Relaxed structures from a DFT study of an ordered monolayer of the phosphonic acid C12H11O3P (R-PO(OH)2 → RPO3H* + ½ H2, R = biphenyl-4-yl) on bare TiN(100)

They can include metastable forms, forms that only their symmetry keeps from distorting, and reference structures, such as a clean host or a free molecule. Many lattices were held, and may come from another functional. Learned potentials proposed many of the starting structures, and made any amorphous part.

A slab (24 C, 20 H, 20 N, 6 O, 2 P and 20 Ti atoms), relaxed in rev-vdW-DF2 with the first 20 atoms held:
92
Lattice="0 10.77 0 -4.1423 -0.8285 0 0 0 36" pbc="T T F"
Ti -2.071 -0.414 1
N 0 0 1
N -2.485 1.657 1
Ti -0.414 2.071 1
Ti -2.9 3.728 1
N -0.828 4.142 1
N -3.314 5.799 1
Ti -1.243 6.213 1
Ti -3.728 7.87 1
N -1.657 8.285 1
N -2.071 -0.414 3.112
Ti 0 0 3.112
Ti -2.485 1.657 3.112
N -0.414 2.071 3.112
N -2.9 3.728 3.112
Ti -0.828 4.142 3.112
Ti -3.314 5.799 3.112
N -1.243 6.214 3.112
N -3.728 7.87 3.112
Ti -1.657 8.285 3.112
N -2.486 1.657 5.234
Ti -0.416 2.077 5.223
Ti -2.897 3.752 5.22
Ti -3.727 7.859 5.243
Ti -2.071 10.33 5.218
N -0.003 10.765 5.24
N -0.824 4.148 5.26
N -3.315 5.803 5.269
Ti -1.245 6.218 5.256
N -1.658 8.277 5.279
Ti -2.485 1.657 7.224
N -2.098 -0.395 7.291
Ti -0.015 0.01 7.325
N -0.414 2.069 7.333
N -2.867 3.71 7.29
N -3.727 7.865 7.327
Ti -0.813 4.117 7.386
Ti -3.311 5.792 7.384
N -1.25 6.218 7.356
Ti -1.669 8.299 7.422
O -0.54 4.166 9.404
O -0.184 10.698 9.389
O -3.349 5.522 9.469
O -1.652 8.638 9.456
H -3.315 -0.2 10.067
P -1.248 9.913 10.199
P -0.093 5.351 10.269
H -2.157 5.977 10.27
O -2.42 0.156 10.467
H -2.008 2.616 10.729
O -1.323 6.118 10.857
H -3.098 7.566 11.083
C -2.324 3.04 11.683
C -3.372 3.966 11.738
C -0.614 9.544 11.832
C -3.626 7.907 11.972
H -0.84 1.947 12.754
C -1.665 2.655 12.848
H -2.16 -0.153 12.897
C -3.76 4.468 12.987
H -0.446 6.001 13.046
C -1.261 10.005 12.988
C -3.145 7.573 13.232
H -2.245 6.962 13.279
C -2.029 3.166 14.11
C -3.105 4.073 14.146
C -0.777 9.66 14.247
H -3.908 0.792 14.372
C -3.777 8.022 14.408
H -1.666 6.367 15.042
H -3.446 4.492 15.094
H -1.32 10.023 15.119
C -0.195 1.929 15.326
C -1.336 2.755 15.356
C -3.251 7.675 15.753
C -2.156 6.803 15.915
H -2.839 0.034 16.446
C -3.725 0.672 16.501
C -1.806 3.154 16.621
H -2.696 3.778 16.704
C -3.827 8.203 16.925
H -0.54 9.705 16.864
C -1.672 6.468 17.177
H -0.816 5.794 17.264
C -0.079 1.89 17.746
C -1.186 2.735 17.797
C -3.336 7.879 18.188
C -2.26 7.002 18.325
H -3.731 0.723 18.663
H -1.59 3.061 18.76
H -3.815 8.308 19.073
H -1.87 6.747 19.314

A slab (24 C, 20 H, 20 N, 6 O, 2 P and 20 Ti atoms), relaxed in rev-vdW-DF2 with the first 20 atoms held:
92
Lattice="0 10.77 0 -4.1423 -0.8285 0 0 0 36" pbc="T T F"
Ti -2.071 -0.414 1
N 0 0 1
N -2.485 1.657 1
Ti -0.414 2.071 1
Ti -2.9 3.728 1
N -0.828 4.142 1
N -3.314 5.799 1
Ti -1.243 6.213 1
Ti -3.728 7.87 1
N -1.657 8.285 1
N -2.071 -0.414 3.112
Ti 0 0 3.112
Ti -2.485 1.657 3.112
N -0.414 2.071 3.112
N -2.9 3.728 3.112
Ti -0.828 4.142 3.112
Ti -3.314 5.799 3.112
N -1.243 6.214 3.112
N -3.728 7.87 3.112
Ti -1.657 8.285 3.112
N -2.484 1.655 5.244
Ti -0.411 2.058 5.231
Ti -2.906 3.748 5.205
N -0.831 4.145 5.222
Ti -1.25 6.227 5.24
Ti -2.062 10.339 5.232
N -3.319 5.807 5.277
Ti -3.732 7.87 5.257
N -1.66 8.283 5.266
N -4.137 9.938 5.271
N -2.053 -0.385 7.305
Ti -2.484 1.667 7.257
N -0.411 2.075 7.341
N -2.909 3.711 7.255
Ti -0.835 4.136 7.285
N -1.249 6.214 7.326
Ti -4.14 -0.796 7.411
Ti -3.32 5.77 7.42
N -3.74 7.856 7.355
Ti -1.663 8.281 7.379
O -0.955 4.134 9.352
O -1.826 8.449 9.439
O -3.874 -0.766 9.458
O -3.194 5.326 9.479
H -3.872 2.786 9.827
O -2.848 2.738 9.993
P -2.306 4.243 10.074
H -0.552 8.433 10.189
P -3.024 9.013 10.259
O -3.868 7.801 10.771
H -2.793 1.01 11.416
C -2.032 4.539 11.82
C -2.435 9.687 11.815
H -0.431 3.075 11.985
H -3.611 5.994 12.024
C -2.515 0.267 12.166
C -1.034 3.826 12.503
C -2.824 5.441 12.538
H -1.868 7.714 12.494
C -1.994 8.76 12.772
C -2.256 0.659 13.483
H -2.351 1.714 13.749
C -0.788 4.077 13.847
C -2.583 5.669 13.891
C -1.744 9.153 14.078
H -4.114 2.706 14.325
H -3.219 6.395 14.401
C -1.927 -0.28 14.475
C -1.536 5.024 14.575
H -1.414 8.408 14.81
H -1.01 2.06 15.59
C -1.84 0.088 15.906
C -1.214 5.338 15.991
H -3.643 3.168 16.146
C -1.367 1.341 16.331
H -2.835 6.758 16.265
H -2.696 8.991 16.576
C -0.142 4.715 16.66
C -1.971 6.272 16.723
C -2.273 9.948 16.887
C -1.316 1.662 17.687
H -0.923 2.632 17.994
C -4.003 4.164 17.996
C -1.681 6.562 18.054
C -2.224 10.27 18.242
H -3.16 3.662 18.477
C -1.741 0.744 18.649
H -2.304 7.279 18.592
C -0.629 5.917 18.704
H -2.59 9.556 18.983
H -1.699 1.002 19.71
H -0.402 6.141 19.749

A slab (24 C, 20 H, 20 N, 6 O, 2 P and 20 Ti atoms), relaxed in rev-vdW-DF2 with the first 20 atoms held:
92
Lattice="5.7992 3.3138 0 -3.3138 5.7992 0 0 0 36" pbc="T T F"
N 0 0 1
Ti -0.414 2.071 1
N 1.657 2.485 1
Ti 3.728 2.9 1
N -0.828 4.142 1
Ti 1.243 4.556 1
N 3.314 4.971 1
Ti -1.243 6.213 1
N 0.828 6.628 1
Ti 2.9 7.042 1
Ti 0 0 3.112
N -0.414 2.071 3.112
Ti 1.657 2.485 3.112
N 3.728 2.9 3.112
Ti -0.828 4.142 3.112
N 1.243 4.557 3.112
Ti 3.314 4.971 3.112
N -1.243 6.213 3.112
Ti 0.828 6.628 3.112
N 2.9 7.042 3.112
Ti -0.429 2.074 5.242
N 1.652 2.486 5.224
Ti 3.736 2.904 5.21
Ti 1.242 4.568 5.238
Ti -1.241 6.202 5.228
N -0.827 4.14 5.264
N 3.309 4.97 5.284
N -3.308 5.799 5.261
N 0.831 6.631 5.266
Ti 2.906 7.036 5.256
N 3.731 2.888 7.205
Ti 1.607 2.501 7.257
N 1.239 4.57 7.341
N -1.234 6.232 7.293
N -0.42 2.061 7.363
Ti -0.815 4.13 7.407
Ti 3.319 4.925 7.431
Ti -3.264 5.809 7.351
Ti 0.806 6.659 7.357
N 2.896 7.03 7.373
O 3.366 4.181 9.408
O -0.821 4.27 9.431
O 1.582 2.457 9.522
O 0.566 7.318 9.502
O -2.829 5.892 9.58
H 1.2 1.506 9.681
P 3.111 2.787 9.962
H 1.839 6.977 10.092
P -2.044 4.719 10.224
O 2.789 6.82 10.473
H 2.74 5.045 11.646
C 3.295 2.955 11.74
H 0.032 3.608 11.858
C -1.541 5.093 11.904
H 0.691 6.747 12.152
H 0.259 0.804 12.262
C 3.038 4.221 12.296
C -0.553 4.284 12.489
C 0.463 7.73 12.566
C -2.27 5.98 12.706
C 3.227 4.442 13.656
C -0.329 4.338 13.862
C 0.655 7.963 13.926
H 3.056 5.446 14.057
C -2.024 6.045 14.075
H 0.454 3.712 14.3
C 3.682 3.414 14.502
H 1.013 7.145 14.556
H 0.701 0.931 14.691
C -1.07 5.21 14.683
C 3.861 3.649 15.953
H 2.244 5.089 16.104
C -0.84 5.254 16.145
H 2.184 8.047 16.179
H 2.084 1.577 16.325
H -0.423 3.133 16.337
C 3.037 4.56 16.64
C 4.837 2.954 16.688
C -0.497 4.092 16.86
C -0.974 6.458 16.858
C 3.189 4.771 18.01
C 4.993 3.167 18.056
C -0.287 4.137 18.237
C -0.76 6.505 18.234
H 2.529 5.478 18.519
H 2.456 8.422 18.598
C 4.17 4.077 18.723
H 2.459 1.659 18.759
H -0.029 3.218 18.769
C -0.414 5.344 18.93
H 4.292 4.245 19.796
H -0.244 5.379 20.009

A slab (24 C, 20 H, 20 N, 6 O, 2 P and 20 Ti atoms), relaxed in rev-vdW-DF2 with the first 20 atoms held:
92
Lattice="0 10.77 0 -4.1423 -0.8285 0 0 0 36" pbc="T T F"
Ti -2.071 -0.414 1
N 0 0 1
N -2.485 1.657 1
Ti -0.414 2.071 1
Ti -2.9 3.728 1
N -0.828 4.142 1
N -3.314 5.799 1
Ti -1.243 6.213 1
Ti -3.728 7.87 1
N -1.657 8.285 1
N -2.071 -0.414 3.112
Ti 0 0 3.112
Ti -2.485 1.657 3.112
N -0.414 2.071 3.112
N -2.9 3.728 3.112
Ti -0.828 4.142 3.112
Ti -3.314 5.799 3.112
N -1.243 6.214 3.112
N -3.728 7.87 3.112
Ti -1.657 8.285 3.112
Ti -0.416 2.085 5.24
Ti -2.906 3.742 5.249
Ti -1.242 6.219 5.249
Ti -3.723 7.851 5.241
N -4.14 9.939 5.212
Ti -2.066 10.341 5.192
N -2.486 1.661 5.255
N -0.832 4.147 5.26
N -3.313 5.8 5.277
N -1.654 8.278 5.278
N -2.071 10.351 7.213
Ti -2.479 1.63 7.309
N -0.414 2.07 7.343
N -2.909 3.704 7.34
N -1.239 6.243 7.332
N -3.724 7.872 7.349
Ti -4.139 9.934 7.261
Ti -0.835 4.129 7.355
Ti -3.319 5.822 7.417
Ti -1.662 8.313 7.426
O -0.11 0.047 9.351
O -0.997 4.28 9.448
O -3.15 5.673 9.474
O -1.744 8.891 9.516
H -3.367 0.38 9.635
O -2.42 0.765 9.574
P -1.413 10.307 9.964
H -3.908 3.276 10.117
P -2.267 4.687 10.23
O -2.986 3.337 10.593
H -1.118 1.84 11.626
C -1.387 10.461 11.749
H -3.599 6.672 11.796
C -1.936 5.296 11.892
H -1.707 8.375 12.184
C -1.26 0.983 12.289
H -0.251 3.998 12.34
C -2.87 6.183 12.449
C -1.593 9.376 12.604
C -1.015 4.666 12.743
C -1.383 1.183 13.658
C -2.917 6.386 13.827
C -1.711 9.584 13.979
H -1.294 2.195 14.061
C -1.046 4.903 14.112
H -3.704 7.028 14.229
C -1.641 0.106 14.526
H -1.917 8.731 14.629
H -0.281 4.442 14.741
C -2.021 5.734 14.694
H -2.936 2.209 15.632
C -1.888 0.348 15.965
H -3.17 7.775 16.119
C -2.111 5.885 16.165
C -2.58 1.498 16.383
H -1.101 4.018 16.613
H -0.932 9.303 16.652
C -2.756 6.988 16.752
C -1.466 10.208 16.948
C -1.569 4.913 17.027
C -2.838 1.731 17.732
H -3.376 2.633 18.03
C -2.855 7.117 18.136
C -1.715 -0.325 18.299
C -1.66 5.045 18.411
H -3.351 7.994 18.557
C -2.404 0.822 18.698
C -2.304 6.148 18.975
H -1.371 9.724 19.045
H -1.241 4.265 19.054
H -2.604 1.005 19.757
H -2.378 6.25 20.06

A slab (12 C, 10 H, 12 N, 3 O, 1 P and 12 Ti atoms), relaxed in rev-vdW-DF2 with the first 12 atoms held:
50
Lattice="-3.3138 5.7992 0 -4.1423 -0.8285 0 0 0 36" pbc="T T F"
Ti -2.071 -0.414 1
N 0 0 1
Ti -4.557 1.243 1
N -2.485 1.657 1
N -4.971 3.314 1
Ti -2.9 3.728 1
N -2.071 -0.414 3.112
Ti 0 0 3.112
N -4.557 1.243 3.112
Ti -2.485 1.657 3.112
Ti -4.971 3.314 3.112
N -2.9 3.728 3.112
Ti -2.071 -0.395 5.229
Ti -4.552 1.219 5.236
N -4.97 3.312 5.247
Ti -2.902 3.732 5.242
N -2.487 1.662 5.255
N -3.311 5.795 5.265
Ti -4.97 3.316 7.243
N -4.572 1.255 7.332
N -5.369 5.371 7.315
Ti -2.49 1.658 7.36
N -2.9 3.728 7.367
Ti -3.313 5.79 7.398
O -4.007 -0.664 9.435
O -2.59 1.49 9.449
P -3.539 0.547 10.24
H -1.462 2.022 10.235
O -4.733 1.446 10.736
H -5.798 3.752 10.962
C -2.7 -0.029 11.711
C -5.596 4.436 11.789
H -2.743 1.881 12.743
C -2.434 0.833 12.785
H -4.603 2.932 12.927
C -4.921 3.976 12.916
C -1.766 0.364 13.91
C -4.642 4.827 13.999
H -1.607 1.051 14.744
H -4.366 2.245 14.884
C -3.924 4.343 15.202
C -3.863 2.975 15.522
H -4.108 -0.317 15.832
C -3.289 5.247 16.075
C -3.197 2.534 16.666
H -3.164 1.465 16.895
C -6.776 3.98 17.223
C -2.585 3.446 17.527
H -6.274 4.703 17.87
H -2.055 3.098 18.416

A slab (12 C, 10 H, 12 N, 3 O, 1 P and 12 Ti atoms), relaxed in rev-vdW-DF2 with the first 12 atoms held:
50
Lattice="-3.3138 5.7992 0 -4.1423 -0.8285 0 0 0 36" pbc="T T F"
Ti -2.071 -0.414 1
N 0 0 1
Ti -4.557 1.243 1
N -2.485 1.657 1
N -4.971 3.314 1
Ti -2.9 3.728 1
N -2.071 -0.414 3.112
Ti 0 0 3.112
N -4.557 1.243 3.112
Ti -2.485 1.657 3.112
Ti -4.971 3.314 3.112
N -2.9 3.728 3.112
Ti -4.557 1.248 5.243
N -2.485 1.656 5.245
Ti -2.902 3.747 5.231
Ti -5.383 5.36 5.235
N -0.004 0.005 5.254
N -4.97 3.309 5.267
Ti -2.486 1.659 7.241
N -2.088 -0.402 7.33
N -2.884 3.715 7.317
Ti -0.005 0.001 7.357
N -4.558 1.245 7.368
Ti -4.969 3.307 7.405
O -4.828 3.491 9.447
O -3.428 5.641 9.435
H -3.152 -0.425 10.215
P -4.391 4.724 10.24
O -2.275 -0.167 10.704
H -2.452 2.6 10.848
C -2.656 3.165 11.76
C -3.569 4.229 11.751
H -1.231 -0.054 12.934
H -1.252 2.025 12.919
C -1.994 2.827 12.939
C -3.804 4.944 12.934
C -2.223 3.535 14.131
C -3.129 4.608 14.102
H -1.626 1.04 15.008
H -3.332 5.161 15.02
C -5.693 2.334 15.394
C -1.289 1.816 15.7
H -5.503 4.367 16.111
C -5.315 3.312 16.331
C -4.797 0.634 16.89
H -0.464 0.408 17.115
C -4.675 2.959 17.518
C -4.408 1.618 17.802
H -4.367 3.738 18.222
H -3.895 1.342 18.726

A slab (12 C, 10 H, 12 N, 3 O, 1 P and 12 Ti atoms), relaxed in rev-vdW-DF2 with the first 12 atoms held:
50
Lattice="-3.3138 5.7992 0 -4.1423 -0.8285 0 0 0 36" pbc="T T F"
Ti -2.071 -0.414 1
N 0 0 1
Ti -4.557 1.243 1
N -2.485 1.657 1
N -4.971 3.314 1
Ti -2.9 3.728 1
N -2.071 -0.414 3.112
Ti 0 0 3.112
N -4.557 1.243 3.112
Ti -2.485 1.657 3.112
Ti -4.971 3.314 3.112
N -2.9 3.728 3.112
Ti -2.073 -0.396 5.23
Ti -4.555 1.219 5.237
N -4.971 3.312 5.245
Ti -2.901 3.731 5.243
N -2.489 1.662 5.257
N -3.312 5.794 5.265
Ti -4.972 3.316 7.24
N -4.574 1.255 7.334
N -5.369 5.372 7.316
Ti -2.491 1.658 7.365
N -2.901 3.728 7.368
Ti -3.312 5.791 7.399
O -3.996 -0.664 9.428
O -2.603 1.493 9.456
P -3.544 0.543 10.251
H -1.473 2.021 10.265
H -4.893 4.238 10.644
O -4.743 1.417 10.776
C -5.069 4.728 11.605
C -2.686 -0.029 11.712
H -3.649 3.483 12.59
C -4.358 4.301 12.722
C -2.907 0.555 12.966
H -3.664 1.335 13.076
C -4.548 4.895 13.985
C -2.19 0.125 14.078
H -2.323 3.28 14.078
H -2.392 0.606 15.034
C -2.703 3.555 15.065
C -3.807 4.422 15.182
H -5.324 1.574 16.066
C -2.052 3.054 16.191
C -4.204 4.791 16.481
H -5.075 5.433 16.627
C -2.477 3.414 17.471
C -3.548 4.297 17.607
H -1.959 3.027 18.352
H -3.896 4.59 18.601

A slab (24 C, 20 H, 28 N, 6 O, 2 P and 28 Ti atoms), relaxed in rev-vdW-DF2 with the first 28 atoms held:
108
Lattice="-5.7992 7.4561 0 -5.7992 -3.3138 0 0 0 36" pbc="T T F"
Ti -6.214 -1.243 1
N -4.142 -0.829 1
Ti -2.071 -0.414 1
N 0 0 1
N -6.628 0.828 1
Ti -4.557 1.243 1
N -2.485 1.657 1
N -9.113 2.485 1
Ti -7.042 2.9 1
N -4.971 3.314 1
Ti -2.9 3.728 1
Ti -9.527 4.556 1
N -7.456 4.971 1
Ti -5.385 5.385 1
N -6.214 -1.243 3.112
Ti -4.142 -0.829 3.112
N -2.071 -0.414 3.112
Ti 0 0 3.112
Ti -6.628 0.828 3.112
N -4.557 1.243 3.112
Ti -2.485 1.657 3.112
Ti -9.113 2.485 3.112
N -7.042 2.9 3.112
Ti -4.971 3.314 3.112
N -2.9 3.728 3.112
N -9.527 4.557 3.112
Ti -7.456 4.971 3.112
N -5.385 5.385 3.112
Ti -6.229 -1.251 5.237
Ti -2.049 -0.406 5.241
Ti -8.676 0.401 5.223
Ti -4.56 1.237 5.236
N -9.118 2.482 5.238
Ti -7.041 2.901 5.218
N -4.966 3.317 5.242
Ti -9.527 4.563 5.229
Ti -5.409 5.398 5.219
N -5.794 -3.309 5.268
N -4.141 -0.827 5.252
N -6.623 0.828 5.258
N -2.489 1.652 5.26
N -7.462 4.972 5.259
Ti -4.145 -0.828 7.244
Ti -9.111 2.488 7.224
Ti -4.976 3.309 7.232
N -6.197 -1.245 7.34
N -2.083 -0.406 7.344
N -7.044 2.902 7.341
N -2.923 3.741 7.318
N -5.363 5.367 7.306
Ti -6.629 0.847 7.372
N -4.559 1.244 7.371
Ti -2.482 1.671 7.36
Ti -11.587 4.133 7.402
N -9.525 4.555 7.354
Ti -7.458 4.955 7.39
O -6.839 0.792 9.433
O -7.32 5.056 9.418
O -2.38 1.879 9.511
O -5.823 7.194 9.459
P -7.705 -0.162 10.235
P -6.781 6.257 10.199
H -2.302 0.534 10.289
O -3.297 3.815 10.687
O -2.201 -0.361 10.774
H -4.954 0.279 10.892
H -9.048 1.304 11.251
C -5.955 5.566 11.64
C -6.766 -0.574 11.709
C -5.399 -0.26 11.732
H -7.218 3.817 11.671
H -10.303 3.848 11.833
C -6.386 4.336 12.156
C -4.859 6.208 12.238
C -7.329 -1.258 12.798
C -4.614 -0.629 12.82
H -3.554 -0.371 12.803
H -2.594 1.805 12.796
C -10.009 2.305 13.325
C -5.754 3.768 13.257
H -6.133 2.821 13.651
H -9.143 2.813 13.759
C -6.535 -1.637 13.877
C -5.16 -1.331 13.908
C -4.648 4.391 13.865
H -8.265 5.659 13.876
H -4.63 1.747 14.598
H -1.192 1.114 14.695
C -8.711 5.539 14.867
C -4.298 -1.736 15.043
C -3.971 3.773 15.031
C -4.071 2.39 15.282
H -8.936 2.32 15.782
H -6.818 5.044 15.771
C -9.009 1.239 15.922
C -7.89 5.181 15.937
C -4.832 -1.935 16.329
C -3.435 1.81 16.379
H -5.899 -1.776 16.501
H -3.526 0.733 16.546
C -8.363 0.656 17.012
C -2.676 2.598 17.248
C -8.436 4.99 17.209
C -9.811 5.158 17.398
H -7.776 1.284 17.687
H -7.794 4.71 18.047
H -2.177 2.144 18.108
H -4.45 -2.443 18.388

A slab (24 C, 20 H, 28 N, 6 O, 2 P and 28 Ti atoms), relaxed in rev-vdW-DF2 with the first 28 atoms held:
108
Lattice="-5.7992 7.4561 0 -5.7992 -3.3138 0 0 0 36" pbc="T T F"
Ti -6.214 -1.243 1
N -4.142 -0.829 1
Ti -2.071 -0.414 1
N 0 0 1
N -6.628 0.828 1
Ti -4.557 1.243 1
N -2.485 1.657 1
N -9.113 2.485 1
Ti -7.042 2.9 1
N -4.971 3.314 1
Ti -2.9 3.728 1
Ti -9.527 4.556 1
N -7.456 4.971 1
Ti -5.385 5.385 1
N -6.214 -1.243 3.112
Ti -4.142 -0.829 3.112
N -2.071 -0.414 3.112
Ti 0 0 3.112
Ti -6.628 0.828 3.112
N -4.557 1.243 3.112
Ti -2.485 1.657 3.112
Ti -9.113 2.485 3.112
N -7.042 2.9 3.112
Ti -4.971 3.314 3.112
N -2.9 3.728 3.112
N -9.527 4.557 3.112
Ti -7.456 4.971 3.112
N -5.385 5.385 3.112
N -5.794 -3.304 5.224
Ti -6.233 -1.231 5.221
N -4.139 -0.829 5.249
Ti -2.061 -0.407 5.236
Ti -4.559 1.243 5.234
Ti -7.062 2.891 5.241
N -4.971 3.312 5.24
Ti -9.512 4.547 5.24
Ti -5.394 5.389 5.197
Ti -8.679 0.417 5.251
N -6.627 0.834 5.27
N -2.491 1.658 5.266
N -9.118 2.482 5.274
N -7.459 4.969 5.27
Ti -4.128 -0.824 7.24
Ti -4.98 3.292 7.226
N -5.399 5.389 7.196
Ti -5.794 -3.281 7.254
N -6.187 -1.243 7.305
N -2.067 -0.413 7.355
Ti -6.63 0.829 7.412
N -4.554 1.242 7.375
Ti -2.483 1.649 7.38
Ti -9.153 2.49 7.366
N -7.052 2.896 7.37
N -2.93 3.724 7.362
N -9.518 4.57 7.376
Ti -7.438 4.97 7.397
O -6.826 5.062 9.438
O -6.73 0.644 9.46
O -2.115 1.641 9.515
O -9.981 2.272 9.483
O -5.836 7.416 9.575
H -0.931 0.427 9.719
P -5.628 5.848 9.969
H -3.475 4.416 10.249
P -7.577 -0.351 10.256
O -3.111 3.619 10.777
H -5.292 0.863 11.607
H -6.975 3.913 11.582
C -6.682 -0.791 11.75
C -5.513 5.499 11.721
H -9.75 3.633 12.137
C -5.585 -0.025 12.175
H -2.113 0.79 12.166
C -6.186 4.36 12.192
C -1.261 1.395 12.493
C -10.277 2.741 12.491
C -4.859 -0.409 13.302
C -5.766 3.738 13.365
C -6.325 -2.302 13.609
H -4.018 0.207 13.635
C -9.878 2.127 13.672
H -6.241 2.8 13.664
C -5.193 -1.575 14.017
H -0.792 0.095 14.139
C -4.672 4.232 14.094
H -2.501 -1.377 14.212
H -9.071 2.571 14.261
H -7.864 0.749 14.807
C -4.337 -2.08 15.112
C -8.742 5.556 15.063
C -4.103 3.453 15.215
C -2.716 3.466 15.452
H -5.988 2.597 15.864
C -4.905 2.618 16.016
C -7.912 5.019 16.046
H -6.829 5.155 15.974
H -5.953 -2.973 16.247
C -10.672 4.635 16.182
C -2.151 2.678 16.453
H -6.868 -0.622 16.602
C -4.338 1.823 17.012
C -8.458 4.281 17.1
C -2.959 1.848 17.234
C -9.841 4.091 17.162
H -4.979 1.177 17.619
H -7.807 3.846 17.862
H -2.516 1.215 18.007
H -10.277 3.511 17.979

A slab (24 C, 20 H, 28 N, 6 O, 2 P and 28 Ti atoms), relaxed in rev-vdW-DF2 with the first 28 atoms held:
108
Lattice="-5.7992 7.4561 0 -5.7992 -3.3138 0 0 0 36" pbc="T T F"
Ti -6.214 -1.243 1
N -4.142 -0.829 1
Ti -2.071 -0.414 1
N 0 0 1
N -6.628 0.828 1
Ti -4.557 1.243 1
N -2.485 1.657 1
N -9.113 2.485 1
Ti -7.042 2.9 1
N -4.971 3.314 1
Ti -2.9 3.728 1
Ti -9.527 4.556 1
N -7.456 4.971 1
Ti -5.385 5.385 1
N -6.214 -1.243 3.112
Ti -4.142 -0.829 3.112
N -2.071 -0.414 3.112
Ti 0 0 3.112
Ti -6.628 0.828 3.112
N -4.557 1.243 3.112
Ti -2.485 1.657 3.112
Ti -9.113 2.485 3.112
N -7.042 2.9 3.112
Ti -4.971 3.314 3.112
N -2.9 3.728 3.112
N -9.527 4.557 3.112
Ti -7.456 4.971 3.112
N -5.385 5.385 3.112
Ti -6.21 -1.236 5.236
Ti -2.095 -0.401 5.223
N -0.005 -0.003 5.242
Ti -4.541 1.251 5.237
Ti -7.041 2.893 5.229
Ti -2.921 3.72 5.241
Ti -9.528 4.555 5.217
N -7.452 4.974 5.238
Ti -5.361 5.372 5.219
N -4.148 -0.828 5.256
N -6.629 0.827 5.251
N -2.481 1.662 5.262
N -9.107 2.485 5.259
N -4.976 3.309 5.268
Ti -5.794 -3.31 7.232
Ti -6.624 0.83 7.245
Ti -7.459 4.968 7.224
N -2.049 -0.427 7.319
N -8.685 0.407 7.345
N -4.572 1.246 7.34
N -9.526 4.555 7.341
N -5.407 5.403 7.307
N -6.212 -1.244 7.37
Ti -4.145 -0.846 7.368
Ti -2.486 1.642 7.362
Ti -9.111 2.503 7.386
N -7.043 2.901 7.356
Ti -4.978 3.323 7.404
O -3.956 -0.786 9.426
O -9.261 2.418 9.421
O -2.58 1.426 9.527
O -4.923 3.568 9.454
P -3.054 0.14 10.224
P -3.987 4.525 10.199
H -2.656 2.805 10.309
O -1.666 -0.572 10.615
O -8.556 0.39 10.78
H -5.703 -0.557 11.07
H -7.528 6.067 11.154
H -9.641 3.777 11.565
C -4.866 5.192 11.621
C -3.953 0.531 11.728
C -5.28 0.089 11.844
H -6.126 3.447 11.865
C -10.393 3.174 12.082
C -5.89 4.45 12.233
C -3.423 1.356 12.731
H -2.384 1.688 12.668
C -6.059 0.493 12.922
H -7.091 0.146 12.976
C -11.116 3.713 13.143
C -6.609 4.993 13.3
H -5.127 -2.709 13.445
C -4.218 1.783 13.79
H -7.376 4.385 13.786
C -6.332 6.288 13.781
C -5.562 1.374 13.898
H -8.292 1.516 13.858
H -3.11 -1.71 14.511
H -3.79 2.47 14.525
C -7.855 1.887 14.789
C -1.294 -0.601 14.916
C -6.456 1.888 14.963
C -2.619 -0.994 15.176
H -5.473 -2.656 15.604
H -9.786 2.398 15.596
C -0.711 0.356 15.767
C -8.705 2.405 15.766
C -3.333 -0.451 16.242
C -5.945 2.437 16.154
H -4.866 2.447 16.328
H -4.371 -0.748 16.409
C -1.426 0.904 16.831
C -8.179 2.952 16.939
C -2.74 0.5 17.076
C -6.795 2.966 17.125
H -6.751 -1.668 17.479
H -8.843 3.374 17.697
H -3.303 0.928 17.909
H -6.37 3.396 18.036
